Relaxed structures from a DFT study of CH2CCHCCH2 adsorbed on Sc/Si-terminated ScSi(010) (axes c < a < b)

They can include metastable forms and reference structures, such as a clean host or a free molecule. Learned potentials proposed many of the starting structures, and made any amorphous part.

A slab (C5H5Sc32Si32), relaxed in rev-vdW-DF2 with the first 32 atoms held:
74
Lattice="10.8048 0 0 -0.896 10.7675 0 0 0 25" pbc="T T F"
Sc 0.619 0.673 6
Sc 6.022 0.673 6
Sc 3.096 3.365 6
Sc 8.499 3.365 6
Sc 0.171 6.057 6
Sc 5.574 6.057 6
Sc 2.648 8.749 6
Sc 8.051 8.749 6
Si 3.321 0.673 6.562
Si 8.723 0.673 6.562
Si 0.395 3.365 6.562
Si 5.798 3.365 6.562
Si 2.873 6.057 6.562
Si 8.275 6.057 6.562
Si -0.053 8.749 6.562
Si 5.35 8.749 6.562
Si 4.559 2.019 8.182
Si 9.961 2.019 8.182
Si 1.634 4.711 8.182
Si 7.036 4.711 8.182
Si 4.111 7.403 8.182
Si 9.514 7.403 8.182
Si 1.186 10.095 8.182
Si 6.588 10.095 8.182
Sc 1.858 2.019 8.744
Sc 7.26 2.019 8.744
Sc 4.335 4.711 8.744
Sc 9.738 4.711 8.744
Sc 1.41 7.403 8.744
Sc 6.812 7.403 8.744
Sc 3.887 10.095 8.744
Sc 9.289 10.095 8.744
Sc 4.555 2.002 10.935
Sc 9.964 2.037 10.948
Sc 7.037 4.737 10.921
Sc 4.116 7.376 10.934
Sc 9.515 7.437 10.932
Sc 1.167 10.083 10.923
Sc 6.585 10.104 10.948
Sc 1.645 4.697 10.955
Si 9.752 4.754 11.443
Si 1.861 2.014 11.517
Si 7.257 2.026 11.526
Si 4.343 4.684 11.537
Si 1.411 7.385 11.493
Si 6.813 7.421 11.518
Si 3.883 10.075 11.464
Si 9.27 10.114 11.512
Si 8.51 3.492 13.009
Si 0.63 0.637 13.103
Si 5.998 0.6 13.098
Si 2.655 8.732 13.144
Si 3.095 3.349 13.18
Si 0.169 6.034 13.153
Si 5.573 6.043 13.174
Si 8.047 8.821 13.191
Sc 3.327 0.641 13.566
Sc 2.86 6.054 13.599
Sc 8.278 6.109 13.579
Sc -0.034 8.729 13.579
Sc 5.343 8.741 13.591
Sc 5.894 3.287 13.743
Sc 0.271 3.253 13.764
Sc 8.728 0.942 13.858
C 7.331 2.159 15.38
C 9.823 2.269 15.475
H 5.162 2.24 15.568
H 1.141 2.69 15.715
C 6.152 2.561 15.969
C 8.555 2.006 16.061
C 0.108 2.769 16.127
H 6.091 2.946 16.993
H 8.513 1.77 17.139
H 0.096 3.151 17.154

A slab (C5H5Sc32Si32), relaxed in rev-vdW-DF2 with the first 32 atoms held:
74
Lattice="10.8048 0 0 -0.896 10.7675 0 0 0 25" pbc="T T F"
Sc 0.619 0.673 6
Sc 6.022 0.673 6
Sc 3.096 3.365 6
Sc 8.499 3.365 6
Sc 0.171 6.057 6
Sc 5.574 6.057 6
Sc 2.648 8.749 6
Sc 8.051 8.749 6
Si 3.321 0.673 6.562
Si 8.723 0.673 6.562
Si 0.395 3.365 6.562
Si 5.798 3.365 6.562
Si 2.873 6.057 6.562
Si 8.275 6.057 6.562
Si -0.053 8.749 6.562
Si 5.35 8.749 6.562
Si 4.559 2.019 8.182
Si 9.961 2.019 8.182
Si 1.634 4.711 8.182
Si 7.036 4.711 8.182
Si 4.111 7.403 8.182
Si 9.514 7.403 8.182
Si 1.186 10.095 8.182
Si 6.588 10.095 8.182
Sc 1.858 2.019 8.744
Sc 7.26 2.019 8.744
Sc 4.335 4.711 8.744
Sc 9.738 4.711 8.744
Sc 1.41 7.403 8.744
Sc 6.812 7.403 8.744
Sc 3.887 10.095 8.744
Sc 9.289 10.095 8.744
Sc 9.961 2.019 10.826
Sc 1.691 4.773 10.935
Sc 6.532 10.033 10.935
Sc 4.559 2.019 10.962
Sc 7.061 4.688 10.965
Sc 4.111 7.403 10.969
Sc 9.514 7.403 10.963
Sc 1.161 10.118 10.965
Si 7.229 1.923 11.457
Si 1.89 2.115 11.457
Si 4.37 4.698 11.534
Si 9.83 4.75 11.457
Si 1.394 7.436 11.534
Si 6.829 7.37 11.535
Si 3.853 10.108 11.535
Si 9.197 10.055 11.457
Si 0.502 0.781 12.804
Si 8.616 3.257 12.804
Si 5.965 0.672 13.214
Si 3.154 3.366 13.214
Si 0.168 6.114 13.214
Si 5.578 6.053 13.174
Si 8.055 8.692 13.214
Si 2.644 8.752 13.174
Sc 8.744 0.696 13.618
Sc 0.375 3.342 13.617
Sc 2.876 6.06 13.611
Sc 5.347 8.745 13.611
Sc 3.104 0.63 13.712
Sc 6.013 3.408 13.711
Sc 8.25 5.837 13.712
Sc -0.027 8.967 13.711
C 0.127 1.128 14.621
C 8.993 2.912 14.621
C 1.138 0.194 15.283
C 9.963 2.02 15.262
C 7.979 3.842 15.283
H 7.258 3.304 15.948
H 1.849 0.727 15.963
H 8.449 4.59 15.968
H -0.234 10.203 15.954
H 9.961 2.019 16.364

A slab (C5H5Sc32Si32), relaxed in rev-vdW-DF2 with the first 32 atoms held:
74
Lattice="10.8048 0 0 -0.896 10.7675 0 0 0 25" pbc="T T F"
Sc 0.619 0.673 6
Sc 6.022 0.673 6
Sc 3.096 3.365 6
Sc 8.499 3.365 6
Sc 0.171 6.057 6
Sc 5.574 6.057 6
Sc 2.648 8.749 6
Sc 8.051 8.749 6
Si 3.321 0.673 6.562
Si 8.723 0.673 6.562
Si 0.395 3.365 6.562
Si 5.798 3.365 6.562
Si 2.873 6.057 6.562
Si 8.275 6.057 6.562
Si -0.053 8.749 6.562
Si 5.35 8.749 6.562
Si 4.559 2.019 8.182
Si 9.961 2.019 8.182
Si 1.634 4.711 8.182
Si 7.036 4.711 8.182
Si 4.111 7.403 8.182
Si 9.514 7.403 8.182
Si 1.186 10.095 8.182
Si 6.588 10.095 8.182
Sc 1.858 2.019 8.744
Sc 7.26 2.019 8.744
Sc 4.335 4.711 8.744
Sc 9.738 4.711 8.744
Sc 1.41 7.403 8.744
Sc 6.812 7.403 8.744
Sc 3.887 10.095 8.744
Sc 9.289 10.095 8.744
Sc 1.645 4.714 10.936
Sc 7.036 4.723 10.922
Sc 4.13 7.391 10.913
Sc 6.579 10.09 10.94
Sc 4.563 2.014 10.952
Sc 9.955 2.025 10.954
Sc 9.52 7.405 10.952
Sc 1.188 10.087 10.953
Si 7.241 2.01 11.486
Si 1.895 2.06 11.489
Si 4.34 4.7 11.508
Si 9.752 4.731 11.483
Si 1.417 7.392 11.475
Si 6.823 7.411 11.516
Si 3.899 10.096 11.5
Si 9.242 10.06 11.488
Si 0.595 0.688 12.929
Si 8.448 3.419 13.043
Si 2.699 8.675 13.025
Si 6.027 0.68 13.175
Si 3.11 3.347 13.185
Si 0.182 6.071 13.172
Si 5.582 6.06 13.166
Si 8.066 8.75 13.201
Sc 5.805 3.372 13.592
Sc 2.886 6.051 13.575
Sc 8.28 6.056 13.592
Sc 5.339 8.753 13.602
Sc 8.758 0.709 13.676
Sc 0.375 3.343 13.655
Sc 0.084 8.832 13.723
Sc 3.264 0.546 13.761
C 0.357 0.985 14.831
H 9.475 2.501 14.886
C 1.276 10.066 15.329
C 10.176 1.829 15.419
C 1.352 0.395 15.68
H 3.034 8.896 15.828
C 2.477 9.822 15.995
H 10.139 1.935 16.507
H 1.433 0.842 16.69
H 2.773 10.398 16.887

A slab (C5H5Sc32Si32), relaxed in rev-vdW-DF2 with the first 32 atoms held:
74
Lattice="10.8048 0 0 -0.896 10.7675 0 0 0 25" pbc="T T F"
Sc 0.619 0.673 6
Sc 6.022 0.673 6
Sc 3.096 3.365 6
Sc 8.499 3.365 6
Sc 0.171 6.057 6
Sc 5.574 6.057 6
Sc 2.648 8.749 6
Sc 8.051 8.749 6
Si 3.321 0.673 6.562
Si 8.723 0.673 6.562
Si 0.395 3.365 6.562
Si 5.798 3.365 6.562
Si 2.873 6.057 6.562
Si 8.275 6.057 6.562
Si -0.053 8.749 6.562
Si 5.35 8.749 6.562
Si 4.559 2.019 8.182
Si 9.961 2.019 8.182
Si 1.634 4.711 8.182
Si 7.036 4.711 8.182
Si 4.111 7.403 8.182
Si 9.514 7.403 8.182
Si 1.186 10.095 8.182
Si 6.588 10.095 8.182
Sc 1.858 2.019 8.744
Sc 7.26 2.019 8.744
Sc 4.335 4.711 8.744
Sc 9.738 4.711 8.744
Sc 1.41 7.403 8.744
Sc 6.812 7.403 8.744
Sc 3.887 10.095 8.744
Sc 9.289 10.095 8.744
Sc 9.96 2.017 10.934
Sc 7.05 4.693 10.918
Sc 4.096 7.412 10.919
Sc 9.517 7.398 10.95
Sc 1.186 10.091 10.935
Sc 6.585 10.095 10.949
Sc 4.568 2.015 10.957
Sc 1.632 4.718 10.958
Si 4.311 4.682 11.443
Si 1.865 2.025 11.508
Si 7.252 2.006 11.521
Si 9.745 4.721 11.525
Si 1.401 7.391 11.523
Si 6.835 7.423 11.487
Si 3.898 10.1 11.524
Si 9.284 10.085 11.502
Si 5.555 6.032 12.874
Si 8.52 3.334 13.1
Si 2.62 8.765 13.103
Si 0.619 0.671 13.165
Si 6.02 0.676 13.202
Si 3.12 3.388 13.166
Si 0.178 6.053 13.204
Si 8.039 8.731 13.169
Sc 3.314 0.679 13.6
Sc 8.729 0.657 13.595
Sc 0.404 3.357 13.601
Sc -0.066 8.752 13.596
Sc 5.852 3.542 13.765
Sc 8.15 5.987 13.763
Sc 3.054 6.122 13.77
Sc 5.297 8.618 13.759
C 6.565 5.173 15.41
C 4.642 6.953 15.41
C 5.917 6.401 15.782
H 8.294 3.947 15.927
H 3.287 8.581 15.932
C 7.774 4.898 16.055
C 4.278 8.139 16.053
H 6.396 6.92 16.643
H 8.124 5.515 16.901
H 4.872 8.539 16.894

A slab (C5H5Sc32Si32), relaxed in rev-vdW-DF2 with the first 32 atoms held:
74
Lattice="10.8048 0 0 -0.896 10.7675 0 0 0 25" pbc="T T F"
Sc 0.619 0.673 6
Sc 6.022 0.673 6
Sc 3.096 3.365 6
Sc 8.499 3.365 6
Sc 0.171 6.057 6
Sc 5.574 6.057 6
Sc 2.648 8.749 6
Sc 8.051 8.749 6
Si 3.321 0.673 6.562
Si 8.723 0.673 6.562
Si 0.395 3.365 6.562
Si 5.798 3.365 6.562
Si 2.873 6.057 6.562
Si 8.275 6.057 6.562
Si -0.053 8.749 6.562
Si 5.35 8.749 6.562
Si 4.559 2.019 8.182
Si 9.961 2.019 8.182
Si 1.634 4.711 8.182
Si 7.036 4.711 8.182
Si 4.111 7.403 8.182
Si 9.514 7.403 8.182
Si 1.186 10.095 8.182
Si 6.588 10.095 8.182
Sc 1.858 2.019 8.744
Sc 7.26 2.019 8.744
Sc 4.335 4.711 8.744
Sc 9.738 4.711 8.744
Sc 1.41 7.403 8.744
Sc 6.812 7.403 8.744
Sc 3.887 10.095 8.744
Sc 9.289 10.095 8.744
Sc 1.642 4.719 10.932
Sc 7.03 4.714 10.922
Sc 4.13 7.391 10.916
Sc 6.582 10.089 10.945
Sc 4.555 2.014 10.951
Sc 9.95 2.023 10.957
Sc 9.524 7.401 10.953
Sc 1.191 10.093 10.95
Si 7.237 2.006 11.491
Si 1.883 2.063 11.493
Si 4.336 4.701 11.507
Si 9.748 4.731 11.482
Si 1.42 7.391 11.488
Si 6.829 7.405 11.513
Si 3.894 10.097 11.489
Si 9.246 10.052 11.479
Si 0.583 0.681 12.934
Si 8.443 3.418 13.045
Si 2.723 8.702 13.036
Si 6 0.666 13.187
Si 3.103 3.354 13.185
Si 0.174 6.056 13.164
Si 5.578 6.05 13.163
Si 8.078 8.747 13.194
Sc 5.798 3.366 13.594
Sc 2.876 6.061 13.585
Sc 8.277 6.054 13.592
Sc 5.363 8.735 13.584
Sc 3.209 0.545 13.741
Sc 8.748 0.71 13.676
Sc 0.375 3.342 13.652
Sc 0.087 8.807 13.72
C 0.388 1.012 14.844
H 9.524 2.552 14.888
C 1.199 10.007 15.33
C 10.178 1.834 15.418
C 1.255 0.297 15.731
H 2.373 8.264 15.834
C 1.537 8.917 16.106
H 10.077 1.881 16.507
H 1.14 0.532 16.805
H 1.086 8.738 17.092
